Relaxed surfaces of TmNi4In (F-43m)

Miller indices refer to the conventional cell with roughly a = 7.0 Å. A slab's termination, or an adsorbate's site, needn't be the most stable one. Unless it was free, the lattice is the bulk crystal's, which may come from another functional.

A (100) slab (6 In, 24 Ni and 6 Tm atoms), relaxed in RPBE:
36
Lattice="7.0907 0 0 0 7.0907 0 0 0 25.9361" pbc="T T F"
Tm 0 0 7.935
Ni 4.532 0.706 8.687
Ni 6.386 2.561 8.675
Ni 0.705 4.53 8.675
Ni 2.559 6.384 8.687
In 2.093 2.088 8.991
In 4.998 5.003 8.991
Ni 4.452 2.65 10.268
Ni 2.639 4.441 10.268
Ni 6.23 0.875 10.431
Ni 0.861 6.216 10.431
Tm 3.545 0 11.149
Tm 0 3.545 11.139
Ni 2.685 2.651 12.047
Ni 4.406 4.44 12.047
Ni 0.896 0.86 12.149
Ni 6.194 6.23 12.149
In 5.304 1.773 12.968
In 1.786 5.318 12.968
Ni 0.896 2.685 13.787
Ni 6.194 4.406 13.787
Ni 2.685 0.894 13.889
Ni 4.406 6.197 13.889
Tm 0 0 14.797
Tm 3.545 3.545 14.787
Ni 6.23 2.67 15.505
Ni 0.861 4.42 15.505
Ni 4.452 0.896 15.668
Ni 2.639 6.195 15.668
In 2.093 1.457 16.945
In 4.998 5.633 16.945
Ni 4.532 2.839 17.249
Ni 2.559 4.252 17.249
Ni 6.386 0.985 17.261
Ni 0.705 6.106 17.261
Tm 0 3.545 18.001

A (100) slab with H added as an adsorbate (1 H, 6 In, 24 Ni and 6 Tm atoms), relaxed in RPBE with the first 25 atoms held:
37
Lattice="7.0907 0 0 0 7.0907 0 0 0 25.9361" pbc="T T F"
Tm 0 0 6.685
Ni 4.532 0.706 7.437
Ni 6.386 2.561 7.425
Ni 0.705 4.53 7.425
Ni 2.559 6.384 7.437
In 2.093 2.088 7.741
In 4.998 5.003 7.741
Ni 4.452 2.65 9.018
Ni 2.639 4.441 9.018
Ni 6.23 0.875 9.181
Ni 0.861 6.216 9.181
Tm 3.545 0 9.899
Tm 0 3.545 9.889
Ni 2.685 2.651 10.797
Ni 4.406 4.44 10.797
Ni 0.896 0.86 10.899
Ni 6.194 6.23 10.899
In 5.304 1.773 11.718
In 1.786 5.318 11.718
Ni 0.896 2.685 12.537
Ni 6.194 4.406 12.537
Ni 2.685 0.894 12.639
Ni 4.406 6.197 12.639
Tm 0 0 13.547
Tm 3.545 3.545 13.537
Ni 6.245 2.657 14.273
Ni 0.845 4.434 14.273
Ni 4.47 0.893 14.411
Ni 2.621 6.197 14.411
In 2.09 1.487 15.613
In 5.002 5.604 15.617
Ni 4.537 2.845 15.987
Ni 2.553 4.244 15.987
Ni 6.389 0.983 16.085
Ni 0.7 6.107 16.085
Tm 0.001 3.544 16.767
H 0.009 0.009 17.2

A (100) slab with H added as an adsorbate (1 H, 6 In, 24 Ni and 6 Tm atoms), relaxed in RPBE with the first 25 atoms held:
37
Lattice="7.0907 0 0 0 7.0907 0 0 0 25.9361" pbc="T T F"
Tm 0 0 6.685
Ni 4.532 0.706 7.437
Ni 6.386 2.561 7.425
Ni 0.705 4.53 7.425
Ni 2.559 6.384 7.437
In 2.093 2.088 7.741
In 4.998 5.003 7.741
Ni 4.452 2.65 9.018
Ni 2.639 4.441 9.018
Ni 6.23 0.875 9.181
Ni 0.861 6.216 9.181
Tm 3.545 0 9.899
Tm 0 3.545 9.889
Ni 2.685 2.651 10.797
Ni 4.406 4.44 10.797
Ni 0.896 0.86 10.899
Ni 6.194 6.23 10.899
In 5.304 1.773 11.718
In 1.786 5.318 11.718
Ni 0.896 2.685 12.537
Ni 6.194 4.406 12.537
Ni 2.685 0.894 12.639
Ni 4.406 6.197 12.639
Tm 0 0 13.547
Tm 3.545 3.545 13.537
Ni 0.862 4.422 14.249
Ni 6.228 2.67 14.267
Ni 4.46 0.904 14.392
Ni 2.648 6.204 14.404
In 2.088 1.475 15.67
In 5.017 5.628 15.669
Ni 2.589 4.264 15.964
Ni 0.717 6.136 15.976
Ni 6.386 0.988 16.132
Ni 4.535 2.839 16.121
Tm 0.022 3.566 16.772
H 5.507 1.967 17.168

A (100) slab with N added as an adsorbate (6 In, 1 N, 24 Ni and 6 Tm atoms), relaxed in RPBE with the first 25 atoms held:
37
Lattice="7.0907 0 0 0 7.0907 0 0 0 25.9361" pbc="T T F"
Tm 0 0 6.685
Ni 4.532 0.706 7.437
Ni 6.386 2.561 7.425
Ni 0.705 4.53 7.425
Ni 2.559 6.384 7.437
In 2.093 2.088 7.741
In 4.998 5.003 7.741
Ni 4.452 2.65 9.018
Ni 2.639 4.441 9.018
Ni 6.23 0.875 9.181
Ni 0.861 6.216 9.181
Tm 3.545 0 9.899
Tm 0 3.545 9.889
Ni 2.685 2.651 10.797
Ni 4.406 4.44 10.797
Ni 0.896 0.86 10.899
Ni 6.194 6.23 10.899
In 5.304 1.773 11.718
In 1.786 5.318 11.718
Ni 0.896 2.685 12.537
Ni 6.194 4.406 12.537
Ni 2.685 0.894 12.639
Ni 4.406 6.197 12.639
Tm 0 0 13.547
Tm 3.545 3.545 13.537
Ni 6.228 2.669 14.312
Ni 0.86 4.42 14.279
Ni 4.462 0.905 14.365
Ni 2.638 6.196 14.377
In 2.037 1.506 15.583
In 5.048 5.579 15.583
Ni 2.635 4.268 15.963
Ni 0.72 6.183 15.977
Ni 6.238 0.9 16.217
Ni 4.447 2.692 16.205
Tm 0.105 3.65 16.902
N 5.704 2.164 17.339
